Relaxed surfaces of Ag4LaNd3Cl16 (P-4)

Miller indices refer to the conventional cell with roughly a = 6.8 Å, c = 13.4 Å. A slab's termination, or an adsorbate's site, needn't be the most stable one. Unless it was free, the lattice is the bulk crystal's, which may come from another functional.

A (100) slab (8 Ag, 32 Cl, 2 La and 6 Nd atoms), relaxed in r2SCAN+rVV10 with the first 16 atoms held:
48
Lattice="6.7681 0 0 0 13.4016 0 0 0 28.6824" pbc="T T F"
La 3.384 0 12.637
Nd 0 3.368 12.637
Ag 3.384 6.701 12.637
Ag 0 10.015 12.637
Cl 1.432 5.571 13.847
Cl 4.841 11.17 13.869
Cl 5.578 1.172 14.085
Cl 2.152 2.231 14.094
Cl 4.593 7.831 14.589
Cl 1.213 8.899 14.588
Cl 5.335 4.502 14.809
Cl 1.936 12.23 14.832
Ag 0 0 16.021
Ag 3.384 3.386 16.021
Nd 0 6.701 16.021
Nd 3.384 10.034 16.021
Cl 1.926 7.739 7.828
Cl 5.309 9 7.825
Cl 5.166 5.194 7.91
Cl 1.765 11.553 7.891
Nd 6.536 6.984 9.343
Nd 3.148 9.773 9.326
Ag 0.285 12.543 9.628
Ag 3.664 4.29 9.665
Cl 4.649 12.209 10.216
Cl 1.264 4.534 10.265
Cl 1.728 8.006 11.095
Cl 5.098 8.749 11.092
Cl 1.144 1.126 11.17
Cl 4.566 2.294 11.177
Cl 1.925 11.193 11.533
Cl 5.36 5.58 11.575
Cl 1.4 4.488 17.087
Cl 4.81 12.242 17.092
Cl 2.213 7.775 17.462
Cl 5.592 8.948 17.47
Cl 1.616 1.308 17.586
Cl 5.02 2.052 17.555
Cl 5.48 5.544 18.378
Cl 2.12 11.17 18.401
Ag 3.087 5.783 19.007
Ag 6.469 10.924 18.985
Nd 0.189 3.107 19.313
La 3.584 0.253 19.371
Cl 1.555 4.907 20.744
Cl 4.794 2.399 20.832
Cl 5.073 11.888 20.798
Cl 1.388 1.113 20.871

A (101) slab (8 Ag, 32 Cl, 2 La and 6 Nd atoms), relaxed in r2SCAN+rVV10 with the first 22 atoms held:
48
Lattice="6.7681 0 0 0 15.0137 0 0 0 27.3773" pbc="T T F"
Cl 5.336 0.941 11.357
Nd 3.384 5.905 11.428
Cl 1.936 8.402 11.356
Nd 0 13.443 11.444
Cl 2.175 3.293 11.713
Cl 5.578 10.83 11.746
Cl 5.555 4.247 12.196
Cl 2.152 11.772 12.232
Ag 3.384 1.405 12.946
Ag 0 8.912 12.946
Cl 4.832 7.329 13.48
Cl 1.432 14.865 13.516
Cl 1.927 5.95 13.861
Cl 5.335 13.477 13.893
Ag 0 4.363 14.44
Ag 3.384 11.934 14.473
Cl 4.593 1.534 15.198
Cl 1.19 9.085 15.203
Cl 1.213 2.488 15.678
Cl 4.616 10.034 15.672
La 3.384 7.386 15.967
Nd 0 14.893 15.967
Cl 5.72 1.691 7.793
Cl 2.273 9.171 7.769
Ag 3.782 0.698 8.975
Ag 0.398 8.103 8.974
Cl 4.449 4.523 9.208
Cl 1.042 12.08 9.207
Cl 1.176 5.537 9.549
Cl 4.552 13.126 9.601
Cl 1.481 0.496 9.923
Nd 6.678 3.036 9.948
Cl 4.864 7.96 9.927
La 3.293 10.555 9.926
Cl 4.752 4.812 15.959
Cl 1.346 12.362 15.955
Nd 3.464 2.735 17.442
Cl 1.873 5.275 17.49
Nd 0.078 10.277 17.454
Cl 5.272 12.832 17.479
Cl 2.214 0.214 17.808
Cl 5.624 7.75 17.85
Cl 5.702 1.266 18.188
Cl 2.307 8.8 18.21
Ag 6.326 5.109 18.377
Ag 2.961 12.626 18.366
Cl 4.415 4.113 19.578
Cl 1.042 11.663 19.579

A (103) slab (12 Ag, 48 Cl, 3 La and 9 Nd atoms), relaxed in r2SCAN+rVV10 with the first 33 atoms held:
72
Lattice="6.7681 0 0 0 24.3284 0 0 0 26.5085" pbc="T T F"
Ag 3.384 9.248 10.969
Cl 4.616 7.003 11.066
Cl 1.213 19.13 11.052
Cl 5.335 10.875 11.232
Cl 1.927 23.037 11.194
Cl 4.832 0.095 11.548
Cl 1.432 12.266 11.594
Cl 2.175 16.149 11.739
Cl 5.578 3.995 11.782
Ag 0 1.734 11.871
Ag 3.384 13.898 11.871
Cl 1.433 8.85 12.568
Cl 5.555 16.737 12.631
Cl 4.841 20.981 12.551
Cl 2.152 4.571 12.671
Nd 0 6.413 12.817
Nd 3.384 18.558 12.788
Nd 0 11.074 13.735
La 3.384 23.238 13.735
Cl 1.19 0.763 13.915
Cl 4.593 12.892 13.889
Cl 5.336 8.636 13.99
Cl 1.936 20.761 13.966
Ag 0 15.724 14.637
Ag 3.384 3.599 14.697
Cl 4.616 1.354 14.794
Cl 1.213 13.481 14.78
Cl 1.927 17.388 14.922
Cl 5.335 5.226 14.96
Cl 1.432 6.618 15.322
Cl 4.832 18.775 15.277
Cl 2.175 10.501 15.467
Cl 5.578 22.675 15.51
Cl 5.215 10.773 7.586
Cl 1.8 22.865 7.56
Cl 3.875 6.165 7.806
Cl 0.562 18.209 7.816
Ag 1.016 20.599 8.116
Ag 4.1 8.597 8.208
Cl 4.666 2.342 8.579
Cl 1.288 14.548 8.604
Cl 5.219 22.324 8.759
Cl 1.901 10.155 8.912
Nd 0.056 12.148 9.218
Nd 3.398 24.294 9.201
Cl 1.678 2.154 9.946
La 3.36 4.593 10.008
Cl 5.113 14.343 9.992
Nd 6.759 16.737 10.031
Cl 4.509 18.388 10.102
Cl 1.098 6.277 10.151
Ag 6.616 21.342 10.644
Ag 0.132 20.433 15.844
Ag 3.531 8.273 15.869
Cl 5.655 11.225 16.411
Nd 0.013 0.762 16.52
Nd 3.398 12.872 16.492
Cl 2.248 23.425 16.461
Cl 1.695 3.123 16.597
Cl 5.082 15.234 16.553
Nd 6.749 5.331 17.317
La 3.366 17.484 17.329
Cl 4.922 7.292 17.77
Cl 1.533 19.499 17.75
Cl 5.484 2.95 17.93
Cl 2.1 15.017 17.91
Ag 2.396 8.998 18.418
Ag 5.785 21.261 18.383
Cl 2.852 11.385 18.709
Cl 6.194 23.652 18.748
Cl 4.981 19.003 18.944
Cl 1.584 6.739 18.964

A (112) slab (12 Ag, 48 Cl, 3 La and 9 Nd atoms), relaxed in r2SCAN+rVV10 with the first 24 atoms held:
72
Lattice="9.5716 0 0 0 16.4687 0 0 0 28.9493" pbc="T T F"
Cl 4.258 7.793 13.043
Cl 4.261 15.979 13.039
Cl 7.361 4.696 13.348
Cl 0.528 7.581 13.34
Cl 0.525 15.796 13.296
Cl 7.337 12.963 13.374
Cl 2.21 4.083 14.207
Cl 2.235 12.352 14.229
Nd 2.393 1.211 14.448
Ag 7.179 1.196 14.437
Ag 0 5.343 14.458
La 4.786 5.343 14.458
Nd 2.393 9.474 14.468
Ag 7.179 9.489 14.479
Ag 0 13.577 14.458
Nd 4.786 13.577 14.458
Cl 4.945 2.422 14.708
Cl 4.942 10.701 14.703
Cl 9.412 1.851 15.509
Cl 6.687 7.251 15.625
Cl 9.416 10.094 15.552
Cl 6.657 15.457 15.609
Cl 2.885 7.066 15.884
Cl 2.915 15.276 15.863
Cl 5.618 3.738 8.526
Cl 5.519 12.091 8.594
Cl 8.916 2.111 9.028
Cl 8.87 10.443 9.026
Cl 2.262 7.744 9.331
Cl 2.22 15.957 9.34
Cl 6.888 6.799 10.171
Cl 6.895 15.07 10.203
Cl 0.151 5.301 10.436
Ag 4.347 7.057 10.442
Ag 4.281 15.142 10.434
Nd 7.265 3.918 10.47
Nd 7.231 12.202 10.5
Cl 0.133 13.565 10.48
La 9.45 8.249 10.632
Nd 9.449 16.452 10.649
Ag 2.324 4.366 10.976
Ag 2.344 12.697 10.967
Cl 4.646 4.407 11.706
Cl 1.631 1.919 11.804
Cl 1.647 10.206 11.824
Cl 4.635 12.62 11.776
Cl 7.377 1.511 11.916
Cl 7.324 9.77 11.923
Cl 9.381 5.091 16.989
Cl 9.368 13.289 16.987
Cl 5.627 4.612 17.124
Cl 5.568 12.834 17.087
Cl 2.556 2.056 17.171
Cl 2.536 10.424 17.163
Ag 4.882 2.172 17.884
Ag 4.831 10.372 17.968
Nd 7.323 6.602 18.279
Nd 7.272 14.788 18.269
Nd 9.495 10.877 18.427
Cl 7.013 1.196 18.51
La 9.517 2.626 18.459
Ag 2.875 7.876 18.484
Cl 7.036 9.49 18.472
Ag 2.764 15.817 18.497
Cl 0.282 8.004 18.748
Cl 0.244 16.142 18.804
Cl 4.95 7.065 19.546
Cl 4.913 15.222 19.554
Cl 7.878 4.506 19.929
Cl 7.851 12.662 19.886
Cl 1.625 11.048 20.332
Cl 1.669 2.781 20.372

A (201) slab (16 Ag, 64 Cl, 4 La and 12 Nd atoms), relaxed in r2SCAN+rVV10 with the first 49 atoms held:
96
Lattice="6.7681 0 0 0 27.6445 0 0 0 31.3741" pbc="T T F"
Cl 1.927 8.647 12.715
Ag 3.384 4.011 12.815
Nd 0 17.834 12.815
Cl 5.578 25.941 12.865
Cl 1.936 23.486 13.015
Cl 2.152 26.966 13.133
Cl 1.19 11.999 13.339
Cl 1.433 15.405 13.453
Ag 0 7.225 13.627
Cl 4.616 13.028 13.589
Nd 3.384 21.065 13.631
Cl 1.432 2.62 13.711
Cl 5.335 1.348 14.382
La 3.384 10.508 14.456
Cl 2.175 18.578 14.481
Ag 0 24.33 14.456
Cl 5.336 16.206 14.647
Cl 5.555 19.614 14.743
Cl 4.593 4.629 14.984
Cl 4.841 8.043 15.104
Cl 1.213 5.665 15.245
Nd 0 13.774 15.28
Cl 4.832 22.903 15.323
Ag 3.384 27.614 15.285
Cl 1.927 21.64 15.996
Nd 0 3.183 16.096
Cl 5.578 11.29 16.146
Ag 3.384 17.005 16.096
Cl 1.936 8.835 16.296
Cl 2.152 12.315 16.415
Cl 1.19 24.992 16.62
Cl 1.433 0.754 16.734
Nd 3.384 6.414 16.912
Ag 0 20.219 16.908
Cl 4.616 26.022 16.871
Cl 1.432 15.614 16.992
Ag 0 9.68 17.737
Cl 5.335 14.342 17.663
La 3.384 23.502 17.737
Cl 2.175 3.928 17.762
Cl 5.336 1.555 17.928
Cl 5.555 4.964 18.024
Cl 4.593 17.623 18.265
Cl 4.841 21.037 18.385
Cl 1.213 18.659 18.526
Cl 4.832 8.252 18.604
Ag 3.384 12.963 18.566
Nd 0 26.767 18.561
Cl 1.927 6.99 19.277
Cl 5.22 3.682 7.817
Cl 1.954 6.158 8.384
Cl 5.359 7.388 8.687
Ag 3.676 2.389 9.261
Cl 1.824 9.888 9.366
Cl 2.283 23.416 9.363
Nd 6.559 5.057 9.683
Cl 1.296 2.477 9.969
Cl 1.082 26.582 10.066
Cl 4.569 0.012 10.19
Nd 3.183 7.783 10.309
Ag 0.412 22.592 10.763
Cl 5.734 16.045 11.048
La 3.303 25.242 11.158
Ag 0.328 10.48 11.293
Cl 5.323 3.112 11.454
Cl 1.745 5.644 11.616
Cl 4.873 22.715 11.722
Cl 5.112 6.333 11.798
Cl 4.715 9.905 11.824
Cl 4.497 19.154 11.809
Nd 0.016 0.725 11.924
Cl 1.21 20.242 11.865
Ag 3.778 15.344 12.454
Ag 2.991 1.625 18.923
Nd 6.753 16.244 19.455
Cl 5.59 24.351 19.531
Cl 1.609 10.642 19.569
Cl 2.264 25.445 19.574
Cl 5.002 11.283 19.718
Cl 1.874 21.798 19.685
Cl 1.446 13.865 19.938
Ag 6.388 6.411 20.088
Nd 3.465 19.33 20.194
Cl 1.038 0.918 20.327
Ag 6.328 21.959 20.643
La 3.522 9.1 21.035
Cl 2.195 16.999 21.208
Cl 5.663 18.035 21.295
Cl 5.435 14.482 21.386
Nd 0.15 11.912 21.675
Cl 4.867 6.926 21.987
Cl 4.414 21.127 21.996
Ag 3.059 14.615 22.137
Cl 1.294 9.545 22.663
Cl 4.744 10.81 22.964
Cl 1.522 13.26 23.541

A (110) slab (12 Ag, 48 Cl, 3 La and 9 Nd atoms), relaxed in r2SCAN+rVV10 with the first 24 atoms held:
72
Lattice="9.5716 0 0 0 13.4016 0 0 0 28.654" pbc="T T F"
Cl 4.942 4.502 12.606
Cl 0.159 11.17 12.636
Cl 4.258 1.172 12.945
Cl 9.047 7.831 12.97
Nd 2.393 3.368 13.128
Ag 7.179 3.386 13.128
Ag 2.393 10.015 13.128
Nd 7.179 10.034 13.128
Cl 0.528 1.172 13.31
Cl 5.311 7.831 13.285
Cl 9.416 4.502 13.649
Cl 4.627 11.17 13.619
Cl 2.551 5.571 14.995
Cl 7.361 12.23 14.993
Cl 6.687 2.231 15.361
Cl 1.871 8.899 15.365
Ag 0 0 15.52
La 4.786 0 15.52
Nd 0 6.701 15.52
Ag 4.786 6.701 15.52
Cl 2.885 2.231 15.68
Cl 7.7 8.899 15.676
Cl 7.021 5.571 16.045
Cl 2.21 12.23 16.048
Cl 4.278 11.209 7.238
Cl 9.039 4.53 7.304
Cl 5.456 1.188 8.132
Cl 8.978 1.087 8.22
Cl 4.255 7.754 8.235
Cl 0.731 7.851 8.168
Nd 2.48 9.898 8.717
Nd 7.214 3.216 8.752
Cl 9.567 11.105 8.9
Cl 4.731 4.42 8.969
Ag 5.685 11.965 9.116
Ag 0.942 5.197 9.157
Ag 4.395 1.048 10.375
Ag 9.218 7.682 10.396
Cl 2.805 12.186 10.444
Cl 1.899 2.314 10.504
Cl 7.545 5.491 10.481
Cl 6.714 8.936 10.513
Nd 4.925 6.656 10.679
La 0.128 13.346 10.671
Cl 7.632 1.999 11.111
Cl 2.967 8.741 11.087
Cl 2.205 5.604 11.243
Cl 6.968 12.227 11.21
Cl 0.194 4.462 17.406
Cl 4.971 11.157 17.449
Cl 4.242 8.019 17.546
Cl 9.02 1.305 17.566
Nd 7.061 3.408 17.966
Nd 2.256 10.085 17.975
Cl 0.5 7.764 18.14
Cl 5.289 1.121 18.17
Ag 2.766 2.367 18.245
Cl 4.43 4.554 18.183
Ag 7.536 9.018 18.25
Cl 9.2 11.197 18.245
Ag 1.463 4.857 19.491
Ag 6.19 11.489 19.561
Cl 7.231 5.662 19.661
Cl 2.466 12.33 19.674
Nd 4.738 6.844 19.903
La 9.511 0.14 19.991
Cl 7.75 2.357 20.424
Cl 2.975 9.001 20.408
Cl 1.739 2.215 20.497
Cl 6.497 8.866 20.509
Cl 2.907 5.555 21.361
Cl 7.576 12.268 21.427

A (120) slab (16 Ag, 64 Cl, 4 La and 12 Nd atoms), relaxed in r2SCAN+rVV10 with the first 40 atoms held:
96
Lattice="13.4016 0 0 0 15.134 0 0 0 27.1278" pbc="T T F"
Nd 3.368 4.54 11.291
Ag 10.015 4.54 11.291
Ag 0 12.107 11.291
Nd 6.701 12.107 11.291
Cl 2.231 1.964 11.631
Cl 7.831 9.521 11.599
Cl 5.571 2.718 11.731
Cl 4.502 10.283 11.734
Cl 12.23 1.827 12.387
Cl 11.17 9.421 12.354
Cl 8.899 2.583 12.493
Cl 1.172 10.177 12.49
Ag 3.386 0 12.804
Nd 10.034 0 12.804
La 0 7.567 12.804
Ag 6.701 7.567 12.804
Cl 1.172 4.957 13.118
Cl 8.899 12.551 13.115
Cl 12.23 13.307 13.221
Cl 11.17 5.713 13.254
Cl 4.502 4.851 13.874
Cl 5.571 12.416 13.876
Cl 7.831 5.613 14.009
Cl 2.231 13.17 13.977
Ag 0 3.027 14.317
Nd 6.701 3.027 14.317
Nd 3.368 10.594 14.317
Ag 10.015 10.594 14.317
Cl 7.831 0.441 14.626
Cl 2.231 8.017 14.658
Cl 4.502 1.202 14.761
Cl 5.571 8.772 14.758
Cl 11.17 0.341 15.38
Cl 12.23 7.881 15.414
Cl 1.172 1.097 15.517
Cl 8.899 8.637 15.52
Ag 3.386 6.054 15.831
Nd 10.034 6.054 15.831
La 0 13.621 15.831
Ag 6.701 13.621 15.831
Cl 1.478 0.368 7.632
Cl 8.59 8.002 7.667
Cl 5.146 0.341 7.803
Cl 4.914 7.922 7.787
Cl 7.877 3.719 8.525
Cl 2.152 11.259 8.548
Nd 6.672 6.118 8.714
Nd 3.389 13.649 8.706
Cl 4.479 4.342 8.752
Cl 5.578 11.881 8.751
Cl 12.209 10.435 9.04
Cl 11.164 2.891 9.106
Cl 1.209 4.06 9.36
Cl 8.847 11.597 9.359
Ag 6.577 1.655 9.468
Ag 3.483 9.213 9.473
Ag 11.281 12.581 9.547
Ag 12.179 5.013 9.576
La 0.111 1.482 9.817
Nd 9.92 9.058 9.831
Cl 12.237 7.347 10.043
Cl 11.149 14.889 10.099
Cl 8.739 6.582 10.619
Cl 1.336 14.122 10.62
Cl 2.172 7.17 10.901
Cl 7.872 14.75 10.941
Cl 5.354 6.513 11.042
Cl 4.701 14.057 11.035
Cl 12.069 4.126 16.079
Cl 11.416 11.578 16.09
Cl 8.865 3.412 16.182
Cl 1.229 10.964 16.201
Cl 2.08 4.033 16.535
Cl 8.004 11.577 16.482
Cl 5.579 3.268 17.034
Cl 4.503 10.839 17.03
Nd 3.251 1.557 17.292
Nd 6.813 9.111 17.284
Ag 10.076 1.365 17.617
Ag 5.456 5.572 17.619
Ag 13.275 9.006 17.638
Ag 4.575 13.153 17.58
Cl 7.883 6.57 17.759
Cl 2.16 14.168 17.815
Cl 5.534 0.168 18.058
Cl 4.536 7.738 18.089
Cl 11.128 6.257 18.387
Nd 10.061 12.021 18.396
Cl 12.237 13.785 18.399
La 13.371 4.497 18.486
Cl 1.191 6.946 18.52
Cl 8.822 14.415 18.544
Cl 11.611 2.574 19.272
Cl 11.793 10.203 19.349
Cl 1.969 2.57 19.493
Cl 8.117 10.177 19.455

A (001) slab (4 Ag, 16 Cl, 1 La and 3 Nd atoms), relaxed in r2SCAN+rVV10 with the first 8 atoms held:
24
Lattice="6.7681 0 0 0 6.7681 0 0 0 27.9731" pbc="T T F"
Ag 0 0 12.322
La 3.384 3.384 12.322
Cl 1.936 1.19 13.494
Cl 4.832 5.578 13.494
Cl 4.841 2.152 14.553
Cl 1.927 4.616 14.553
Nd 3.384 0 15.69
Ag 0 3.384 15.709
Cl 5.324 1.594 7.712
Cl 1.444 5.175 7.712
Ag 3.384 0 8.511
Nd 0 3.384 9.099
Cl 2.159 1.865 9.985
Cl 4.609 4.903 9.985
Cl 5.557 1.941 11.231
Cl 1.211 4.827 11.231
Cl 1.241 1.432 16.752
Cl 5.527 5.336 16.752
Cl 4.591 1.498 17.994
Cl 2.178 5.27 17.994
Nd 0 0 18.877
Ag 3.384 3.384 19.448
Cl 1.425 1.806 20.262
Cl 5.343 4.962 20.262
